Relaxed structures from a DFT study of Ga on Al's site at the threading screw (c-type) dislocation in AlN (P63mc)

They can include metastable forms and reference structures, such as a clean host or a free molecule. Learned potentials proposed many of the starting structures, and made any amorphous part.

The defect in the dipole's cell (Al335GaN336, charge +2, net moment 2 μB), relaxed in r2SCAN:
672
Lattice="17.0646 -18.8737 2.4891 20.2065 18.8737 -2.4891 0 0 9.9566" pbc="T T T"
N 26.643 11.684 -1.418
N 17.367 11.683 -1.33
N 15.809 14.362 -1.321
N 20.454 11.695 -1.205
N 23.55 11.696 -1.236
N 18.893 14.411 -1.096
Al 14.227 9.881 -1.023
N 22 14.405 -1.05
Al 26.669 9.888 -0.872
Al 15.799 7.217 -0.825
Al 17.349 9.882 -0.767
Al 15.786 12.546 -0.833
N 20.435 17.109 -0.797
Al 25.106 7.206 -0.742
Al 20.451 9.888 -0.653
Al 23.558 9.894 -0.69
Al 25.118 12.583 -0.676
Al 17.345 4.501 -0.556
Al 18.898 7.189 -0.647
Al 22.003 7.194 -0.618
Al 18.897 12.583 -0.623
Al 22.007 12.585 -0.574
Al 20.447 4.498 -0.462
Al 23.554 4.503 -0.51
Al 17.328 15.273 -0.51
Al 20.451 15.276 -0.39
Al 18.897 1.808 -0.228
Al 21.996 1.81 -0.212
N 4.908 4.509 -0.11
Al 23.494 -0.88 0.135
Al 1.792 0.886 0.087
Al 4.893 0.886 0.087
Al 35.938 0.88 0.132
N 30.964 1.706 0.133
N 7.977 4.617 0.093
Al 14.118 -0.923 0.199
Al 7.937 0.93 0.246
N 9.331 2.076 0.169
N 32.801 4.485 0.213
Al 26.508 -0.928 0.334
Al 32.737 0.888 0.253
N 9.598 7.21 0.401
Al 15.768 -3.58 0.495
Al 25.063 -3.601 0.54
Al 29.485 -1.411 0.45
Al 6.451 3.598 0.478
N 11.155 9.899 0.547
N 11.066 -4.5 0.599
N 11.158 4.503 0.585
N 29.737 -4.498 0.694
Al 11.062 1.499 0.67
N 29.678 4.515 0.682
Al 12.666 -3.527 0.824
Al 7.977 6.35 0.806
N 12.709 7.204 0.759
Al 26.595 -6.352 0.904
Al 31.279 3.573 0.908
Al 9.446 3.772 0.879
N 28.182 7.199 0.886
N 14.257 9.898 0.878
Al 28.043 -3.749 0.992
N 12.874 1.958 1.037
N 26.631 9.881 1.028
N 7.976 -4.483 1.054
N 31.328 -1.854 1.094
N 26.603 4.519 1.141
N 14.282 4.551 1.095
N 15.817 7.208 1.076
N 17.363 9.893 1.131
N 15.813 12.585 1.063
Al 11.132 -6.28 1.179
N 9.56 -1.733 1.218
Al 11.116 6.3 1.166
N 25.074 7.199 1.154
N 20.449 9.894 1.247
N 23.538 9.9 1.211
N 25.089 12.598 1.226
Al 9.573 -8.984 1.321
Al 29.725 -6.312 1.275
N 4.897 -4.473 1.344
N 17.348 4.47 1.344
Al 29.777 6.31 1.288
N 18.902 7.179 1.253
N 21.993 7.185 1.283
Al 12.67 8.991 1.318
N 18.905 12.606 1.276
N 21.996 12.604 1.325
N 28.118 1.857 1.35
N 20.445 4.471 1.439
N 23.539 4.478 1.391
N 17.356 15.314 1.387
Al 9.565 -3.613 1.508
N 6.425 -1.772 1.524
Al 28.221 8.997 1.471
Al 14.223 11.676 1.475
N 20.451 15.305 1.508
Al 8.017 -6.294 1.55
Al 31.276 -3.651 1.577
N 34.356 -1.74 1.635
N 15.772 1.745 1.579
N 25.079 1.775 1.596
Al 12.703 3.678 1.557
Al 28.187 3.723 1.644
Al 14.235 6.338 1.574
Al 15.787 8.998 1.621
N 3.342 -1.768 1.666
N 18.886 1.766 1.674
N 21.994 1.769 1.69
Al 26.648 6.334 1.653
Al 25.1 8.997 1.722
Al 17.351 11.669 1.747
Al 26.652 11.659 1.666
Al 15.811 14.33 1.744
Al 29.676 0.994 1.792
Al 17.334 6.291 1.813
Al 18.896 8.981 1.8
Al 22 8.99 1.836
Al 23.555 11.688 1.843
Al 6.468 -3.606 1.913
Al 15.772 3.602 1.914
Al 20.443 6.29 1.915
Al 23.547 6.301 1.868
Al 20.451 11.682 1.871
N 17.308 -0.932 1.993
N 20.435 -0.924 1.99
N 23.549 -0.924 2.04
N 1.788 0.925 1.987
N 4.895 0.932 1.992
N 35.938 0.932 2.026
Al 25.095 3.62 1.98
Al 18.901 14.373 1.979
Al 22.007 14.377 2.027
Al 3.357 -3.598 2.074
N 14.098 -0.978 2.119
N 29.506 -0.785 2.12
N 7.942 0.943 2.11
Al 18.882 3.598 2.078
Al 21.99 3.601 2.099
Al 7.882 -0.884 2.218
N 26.624 -0.91 2.205
Al 10.671 -0.715 2.2
Al 14.137 0.944 2.187
N 32.749 0.998 2.161
N 18.856 -14.378 2.33
N 18.877 -3.611 2.263
N 21.997 -3.608 2.288
Al 4.892 -0.908 2.333
Al 32.776 -0.902 2.267
Al 17.317 0.908 2.338
Al 26.577 0.924 2.284
Al 20.463 17.066 2.278
N 15.724 -14.384 2.426
N 20.434 -6.293 2.443
N 15.755 -3.619 2.39
N 25.117 -3.602 2.445
Al 1.798 -0.907 2.373
Al 35.954 -0.907 2.37
Al 20.431 0.909 2.377
Al 23.532 0.915 2.38
N 10.974 1.002 2.433
N 6.469 3.624 2.383
N 17.307 -11.691 2.514
N 20.422 -11.678 2.484
N 18.873 -8.989 2.52
N 17.32 -6.3 2.493
N 23.553 -6.291 2.545
N 23.523 -11.641 2.605
N 15.763 -9.005 2.632
N 21.983 -8.973 2.555
N 14.189 -11.686 2.692
N 25.106 -8.98 2.74
N 14.208 -6.339 2.691
N 12.638 -3.681 2.728
Al 15.743 -1.769 2.729
Al 18.871 -1.782 2.669
Al 21.983 -1.781 2.694
Al 3.352 1.784 2.672
N 9.551 3.699 2.738
N 8.023 6.33 2.706
N 26.665 -6.285 2.805
Al 25.088 -1.774 2.827
Al 6.433 1.788 2.771
Al 34.424 1.782 2.789
N 31.305 3.728 2.785
Al 17.31 -15.294 2.875
Al 20.417 -15.293 2.853
N 12.641 -8.992 2.887
Al 20.431 -4.477 2.918
N 28.216 -3.575 2.876
Al 18.874 -12.596 3.032
N 11.072 -11.679 3
Al 17.329 -4.479 2.968
Al 23.537 -4.477 3.01
Al 9.491 1.853 3.042
Al 4.907 4.488 2.965
Al 14.199 -15.297 3.05
Al 15.771 -12.595 3.135
Al 21.969 -12.584 3.078
Al 17.333 -9.897 3.144
Al 20.427 -9.885 3.108
Al 18.882 -7.184 3.072
Al 21.978 -7.174 3.102
N 11.084 -6.301 3.079
Al 28.272 -1.719 3.119
N 11.158 6.28 3.066
Al 23.516 -9.865 3.225
N 9.533 -8.987 3.219
Al 15.79 -7.204 3.193
N 29.778 -6.268 3.175
Al 14.243 -4.536 3.176
Al 7.975 4.524 3.224
N 29.742 6.313 3.189
N 12.71 8.974 3.218
Al 14.229 -9.888 3.325
Al 25.077 -7.184 3.285
Al 26.619 -4.479 3.307
Al 12.727 -1.957 3.314
Al 31.497 2.006 3.324
Al 32.911 4.565 3.265
Al 12.667 -12.581 3.383
N 9.422 -3.721 3.378
N 28.192 8.993 3.37
N 14.269 11.671 3.373
Al 26.632 -9.878 3.477
Al 12.68 -7.196 3.477
N 7.955 -6.327 3.451
N 31.344 -3.572 3.48
N 12.672 3.523 3.454
N 28.113 3.75 3.505
N 14.251 6.272 3.469
Al 9.564 7.191 3.471
N 15.811 8.975 3.519
Al 11.124 -9.885 3.625
Al 28.184 -7.188 3.592
N 29.731 1.362 3.618
N 26.614 6.331 3.552
N 25.082 8.996 3.622
Al 11.122 9.882 3.626
N 17.375 11.669 3.643
N 26.634 11.673 3.567
N 15.847 14.355 3.63
Al 11.101 -4.508 3.664
Al 11.074 4.495 3.683
N 17.352 6.266 3.712
N 18.91 8.971 3.699
N 21.999 8.983 3.737
N 23.548 11.7 3.743
Al 9.568 -7.2 3.837
Al 29.721 -4.5 3.77
N 6.426 -3.574 3.823
N 10.964 -1.372 3.797
N 15.791 3.561 3.805
Al 29.792 4.543 3.775
N 20.45 6.27 3.815
N 23.54 6.278 3.769
Al 12.662 7.185 3.848
N 20.458 11.69 3.772
N 25.088 3.583 3.884
N 18.912 14.396 3.88
N 22.007 14.406 3.929
N 3.337 -3.57 3.973
N 18.893 3.571 3.976
N 21.994 3.572 3.998
Al 28.219 7.215 3.958
Al 14.227 9.87 3.959
N 7.902 -0.865 4.066
N 14.131 0.865 4.101
Al 14.199 4.483 4.149
Al 26.661 9.884 4.111
Al 15.803 12.537 4.141
Al 7.967 -4.589 4.17
Al 9.287 -2.051 4.202
N 4.879 -0.875 4.232
N 32.881 -0.805 4.179
N 17.318 0.876 4.231
N 26.621 0.909 4.157
Al 28.072 2.019 4.156
Al 15.777 7.183 4.153
Al 25.09 7.223 4.241
Al 17.345 9.868 4.21
N 20.46 17.107 4.18
N 1.795 -0.876 4.272
N 35.975 -0.869 4.266
N 20.443 0.881 4.275
N 23.554 0.885 4.279
Al 12.462 1.763 4.257
Al 26.618 4.594 4.256
Al 18.888 7.181 4.33
Al 20.448 9.884 4.325
Al 23.551 9.899 4.291
Al 25.117 12.587 4.303
Al 4.902 -4.499 4.423
Al 17.316 4.489 4.42
Al 21.994 7.194 4.362
Al 18.903 12.572 4.357
Al 22.008 12.586 4.405
Ga 31.44 -1.96 4.481
Al 20.436 4.495 4.516
Al 23.543 4.506 4.469
Al 17.357 15.255 4.469
N 15.813 -1.824 4.624
N 18.907 -1.809 4.568
N 22.033 -1.804 4.594
N 3.379 1.811 4.572
Al 15.712 1.8 4.599
Al 20.462 15.274 4.589
Al 6.433 -1.805 4.661
N 25.2 -1.793 4.728
Al 34.436 -1.811 4.683
N 6.515 1.81 4.673
Al 18.869 1.805 4.743
Al 25.099 1.826 4.709
N 34.483 1.83 4.685
N 17.306 -15.261 4.774
N 20.421 -15.261 4.753
N 20.455 -4.493 4.819
Al 3.351 -1.806 4.751
Al 21.99 1.809 4.769
N 14.19 -15.251 4.944
N 18.875 -12.577 4.932
N 17.339 -4.505 4.868
N 23.587 -4.487 4.914
N 9.698 1.857 4.899
N 4.936 4.5 4.868
N 15.759 -12.572 5.034
N 21.985 -12.567 4.979
N 17.33 -9.894 5.044
N 20.438 -9.88 5.009
N 18.89 -7.191 4.972
N 22.004 -7.18 5.003
N 23.547 -9.868 5.123
N 15.791 -7.225 5.092
N 14.27 -4.612 5.071
N 12.915 -2.072 5.148
N 28.53 -1.702 5.124
Al 17.354 -0.883 5.065
Al 20.454 -0.883 5.065
Al 23.578 -0.876 5.109
Al 1.83 0.887 5.067
Al 4.937 0.883 5.076
Al 36.025 0.886 5.114
N 31.668 2.117 5.13
N 8.056 4.516 5.115
Al 17.316 -17.088 5.178
N 14.212 -9.873 5.223
N 25.121 -7.187 5.181
N 26.714 -4.484 5.192
Al 14.31 -0.927 5.224
Al 26.771 -0.88 5.239
Al 8.128 0.924 5.176
N 32.913 4.623 5.166
N 12.657 -12.525 5.272
Al 18.895 -3.577 5.342
Al 33.014 0.941 5.317
Al 18.875 -14.392 5.408
N 26.669 -9.884 5.375
N 12.65 -7.201 5.379
Al 22.001 -3.577 5.364
Al 30.028 1.412 5.428
N 9.61 7.193 5.369
Al 15.78 -14.386 5.505
N 11.092 -9.88 5.525
N 28.238 -7.196 5.489
Al 20.438 -6.275 5.521
Al 15.796 -3.594 5.456
Al 25.111 -3.574 5.54
Al 6.478 3.58 5.472
N 11.155 9.877 5.524
Al 17.336 -11.692 5.592
Al 20.427 -11.685 5.561
Al 18.886 -8.983 5.597
Al 21.978 -8.973 5.635
Al 17.344 -6.284 5.567
Al 23.541 -6.276 5.624
N 11.088 -4.498 5.564
Al 11.184 -1.497 5.648
N 11.18 4.499 5.577
Al 23.514 -11.668 5.691
Al 15.8 -8.997 5.712
N 9.537 -7.196 5.738
N 29.838 -4.51 5.658
N 29.775 4.498 5.676
N 12.706 7.187 5.745
Al 14.244 -11.661 5.769
Al 25.082 -8.985 5.815
Al 14.271 -6.344 5.784
Al 9.579 3.527 5.801
Al 8.017 6.291 5.777
Al 26.644 -6.292 5.872
Al 12.801 -3.768 5.857
Al 28.235 -3.569 5.886
N 28.195 7.2 5.858
N 14.26 9.878 5.858
Al 12.683 -8.985 5.965
N 9.372 -1.955 6.015
Al 31.472 3.753 5.969
N 14.271 4.482 6.031
N 15.812 7.184 6.049
N 26.645 9.898 6.01
N 15.839 12.542 6.038
Al 11.134 -11.66 6.086
Al 11.131 -6.295 6.144
N 7.964 -4.547 6.074
N 28.185 1.857 6.068
N 25.091 7.197 6.14
N 17.369 9.873 6.109
N 12.686 1.734 6.197
N 26.648 4.511 6.154
Al 11.114 6.279 6.156
N 18.907 7.174 6.231
N 20.455 9.891 6.226
N 23.546 9.901 6.19
N 25.102 12.609 6.202
Al 9.575 -8.982 6.297
Al 29.739 -6.308 6.264
N 4.898 -4.467 6.323
N 17.35 4.473 6.322
Al 29.79 6.313 6.256
N 22.002 7.181 6.263
Al 12.673 8.977 6.297
N 18.913 12.596 6.257
N 22.004 12.604 6.305
N 31.399 -1.85 6.363
N 20.455 4.469 6.417
N 23.561 4.466 6.371
Al 28.23 9.001 6.447
Al 14.234 11.657 6.445
N 17.366 15.293 6.372
Al 9.543 -3.674 6.535
N 15.822 1.773 6.503
Al 12.682 3.614 6.486
Al 14.23 6.293 6.528
N 20.459 15.303 6.487
Al 8.011 -6.334 6.553
Al 31.327 -3.722 6.626
N 34.442 -1.773 6.578
N 6.474 -1.743 6.558
N 25.162 1.743 6.613
N 18.905 1.769 6.644
Al 28.24 3.646 6.577
Al 26.67 6.329 6.638
Al 15.788 8.979 6.594
Al 26.677 11.691 6.643
N 3.361 -1.763 6.652
N 22.019 1.767 6.67
Al 25.113 9.003 6.701
Al 17.362 11.648 6.727
Al 15.837 14.279 6.74
Al 29.828 -0.988 6.764
Al 17.337 6.29 6.791
Al 23.559 6.295 6.845
Al 18.902 8.975 6.778
Al 22.007 8.989 6.814
Al 23.567 11.692 6.82
Al 6.474 -3.599 6.893
Al 15.779 3.606 6.891
Al 20.449 6.288 6.893
Al 20.459 11.68 6.85
N 17.352 -0.93 6.97
N 20.458 -0.923 6.965
N 23.577 -0.929 7.003
N 1.811 0.926 6.969
N 4.938 0.934 6.972
N 35.968 0.928 7.019
Al 25.124 3.604 6.958
Al 18.91 14.368 6.958
Al 22.018 14.38 7.006
N 17.338 -17.058 7.078
Al 3.364 -3.595 7.057
N 14.304 -0.941 7.089
N 29.995 0.792 7.104
N 8.149 0.98 7.096
Al 18.891 3.599 7.052
Al 22.003 3.6 7.077
N 18.892 -3.611 7.242
N 26.76 -0.987 7.15
Al 8.109 -0.941 7.165
Al 11.575 0.716 7.179
Al 14.365 0.886 7.197
Al 26.745 0.914 7.25
N 32.895 0.919 7.187
N 18.88 -14.373 7.309
N 22.006 -3.611 7.263
Al 4.93 -0.905 7.316
Al 32.948 -0.914 7.268
Al 17.355 0.91 7.311
Al 23.566 0.91 7.349
Al 20.464 17.067 7.259
N 15.771 -14.36 7.403
N 20.44 -6.296 7.421
N 15.778 -3.621 7.362
N 25.121 -3.619 7.434
N 11.272 -1 7.412
Al 1.817 -0.906 7.356
Al 35.989 -0.912 7.36
Al 20.45 0.91 7.351
N 6.49 3.62 7.368
N 17.324 -11.681 7.492
N 20.436 -11.682 7.463
N 18.881 -8.989 7.498
N 21.991 -8.985 7.534
N 17.33 -6.301 7.468
N 23.554 -6.3 7.523
N 23.546 -11.676 7.587
N 15.776 -8.99 7.612
Al 3.375 1.785 7.648
N 14.224 -11.64 7.669
N 25.103 -9.004 7.712
N 14.225 -6.324 7.684
N 12.696 -3.696 7.716
Al 15.814 -1.785 7.75
Al 18.895 -1.782 7.65
Al 21.995 -1.783 7.667
Al 6.503 1.77 7.707
N 9.608 3.682 7.706
N 8.035 6.337 7.668
Al 20.438 -15.293 7.831
N 26.654 -6.348 7.761
N 28.211 -3.726 7.762
Al 25.091 -1.777 7.77
Al 34.432 1.782 7.807
Al 17.339 -15.288 7.855
N 12.647 -8.979 7.865
Al 17.342 -4.484 7.943
Al 20.437 -4.48 7.897
N 31.302 3.579 7.852
Al 4.916 4.479 7.947
Al 14.249 -15.265 8.008
Al 18.885 -12.593 8.011
N 11.093 -11.659 7.988
N 11.088 -6.275 8.045
Al 23.532 -4.486 7.994
Al 12.756 -1.851 8.021
Al 15.788 -12.579 8.112
Al 21.981 -12.595 8.06
Al 17.34 -9.891 8.124
Al 20.432 -9.89 8.087
Al 18.887 -7.185 8.051
Al 21.979 -7.184 8.081
Al 31.246 1.724 8.085
N 11.162 6.3 8.057
Al 23.523 -9.892 8.201
N 9.538 -8.969 8.199
Al 15.802 -7.196 8.181
N 29.775 -6.312 8.165
Al 26.605 -4.564 8.243
Al 14.272 -4.52 8.203
Al 8.002 4.536 8.154
N 29.736 6.264 8.156
N 12.711 8.985 8.197
Al 14.242 -9.864 8.308
Al 25.068 -7.215 8.257
Al 28.017 -2.004 8.302
Al 9.519 1.958 8.293
Al 32.897 4.484 8.285
N 28.196 8.979 8.347
N 14.259 11.681 8.345
Al 12.714 -12.518 8.373
N 7.995 -6.269 8.448
N 9.574 -3.52 8.433
N 12.824 3.723 8.356
N 14.291 6.328 8.429
Al 26.63 -9.898 8.452
Al 12.684 -7.184 8.451
N 31.402 -3.748 8.488
N 28.179 3.518 8.487
N 26.644 6.284 8.534
Al 9.564 7.192 8.455
N 15.819 8.997 8.495
Al 11.128 -9.869 8.607
Al 28.177 -7.215 8.573
N 29.782 -1.355 8.596
Al 11.145 4.508 8.642
N 25.094 8.986 8.599
Al 11.118 9.875 8.604
Al 11.173 -4.491 8.662
N 17.363 6.278 8.693
N 23.549 6.272 8.744
N 18.913 8.978 8.679
N 22.003 8.983 8.715
Al 9.584 -7.181 8.828
Al 29.721 -4.543 8.751
N 6.456 -3.559 8.784
N 11.282 1.374 8.776
N 15.821 3.576 8.801
Al 29.787 4.492 8.751
N 20.457 6.273 8.793
Al 12.678 7.2 8.815
N 25.096 3.563 8.854
Al 28.229 7.2 8.944
N 3.354 -3.569 8.955
N 14.345 0.867 9.045
N 18.91 3.573 8.951
N 22.003 3.572 8.975
Al 8.047 -4.481 9.128
Al 31.443 -2.013 9.134
N 8.115 -0.862 9.08
N 32.896 -0.904 9.138
Al 14.28 4.59 9.148
Al 9.784 -1.76 9.235
N 4.928 -0.873 9.209
N 26.684 0.846 9.16
N 17.369 0.876 9.21
N 23.552 0.874 9.244
Al 12.96 2.052 9.181
Al 26.649 4.532 9.211
N 1.803 -0.879 9.254
N 35.963 -0.882 9.259
N 20.454 0.879 9.251
Al 4.931 -4.487 9.399
N 3.339 1.812 9.546
Al 28.099 1.943 9.478
Al 6.535 -1.797 9.578
N 18.868 -1.809 9.551
N 21.975 -1.812 9.567
N 6.434 1.827 9.602
Al 15.815 1.807 9.639
N 20.432 -15.261 9.731
Al 3.378 -1.803 9.721
N 15.731 -1.81 9.651
N 25.037 -1.821 9.664
Al 34.419 -1.824 9.688
Al 25.099 1.813 9.655
N 34.314 1.797 9.706
N 17.313 -15.262 9.755
N 17.309 -4.5 9.847
N 20.43 -4.498 9.798
N 14.195 -15.266 9.913
N 18.873 -12.576 9.911
N 23.54 -4.509 9.892
N 12.548 -1.857 9.879
N 15.756 -12.576 10.013
N 21.986 -12.575 9.96
N 17.318 -9.889 10.024
N 20.43 -9.883 9.988
N 18.874 -7.191 9.952
N 21.986 -7.189 9.98
Al 20.417 -0.884 10.045
N 23.536 -9.881 10.098
N 15.762 -7.201 10.079
N 26.602 -4.619 10.144
N 14.189 -4.517 10.094
N 27.845 -2.116 10.107
Al 17.31 -0.881 10.055
Al 17.328 -17.089 10.162
N 14.2 -9.885 10.208
N 25.086 -7.229 10.158
N 12.644 -12.584 10.274
N 12.634 -7.198 10.349
Al 18.872 -3.579 10.32
Al 21.972 -3.581 10.343
Al 18.879 -14.393 10.386
N 26.663 -9.889 10.354
Al 15.774 -14.391 10.478
Al 20.426 -11.688 10.54
N 11.088 -9.894 10.505
N 28.216 -7.21 10.475
Al 20.425 -6.278 10.5
Al 17.329 -11.691 10.57
Al 18.878 -8.983 10.576
Al 21.971 -8.979 10.611
Al 17.328 -6.279 10.55
Al 23.522 -6.29 10.6
Al 23.516 -11.675 10.661
Al 15.783 -8.989 10.692
N 9.54 -7.193 10.725
Al 14.231 -11.682 10.753
Al 25.068 -9.005 10.795
Al 14.227 -6.293 10.756
Al 12.675 -8.984 10.944
Al 11.123 -11.684 11.06
N 17.277 -17.067 12.062
